Relaxed point defects in ZrPtAu (I4mm)

Each is one defect in a periodic cell, named by the atoms that it adds and removes. Nearby atoms may have rearranged, and its site needn't be the most stable one. Unless it was free, the lattice is the bulk crystal's, which may come from another functional.

One interstitial O atom (Au5OPt5Zr5), relaxed in r2SCAN with the lattice free:
16
Lattice="-5.2811 1.826 4.3809 5.2811 -1.826 4.3809 1.7619 5.4844 4.3809" pbc="T T T"
Pt 0.014 0.315 3.053
Zr -1.754 1.824 4.423
Zr 1.8 1.843 4.408
Zr 1.736 5.465 4.408
Au -0.035 0.017 5.924
Au 3.527 -0.002 5.898
Au -3.472 3.632 5.924
Au -0.165 3.639 5.885
Au 3.7 3.668 5.885
Pt 1.759 1.507 7.433
Pt 5.323 1.821 7.447
Pt -1.788 5.486 7.447
Pt -1.754 1.824 7.482
O 1.768 3.654 7.827
Zr 0.005 3.641 8.812
Zr 3.53 3.667 8.812
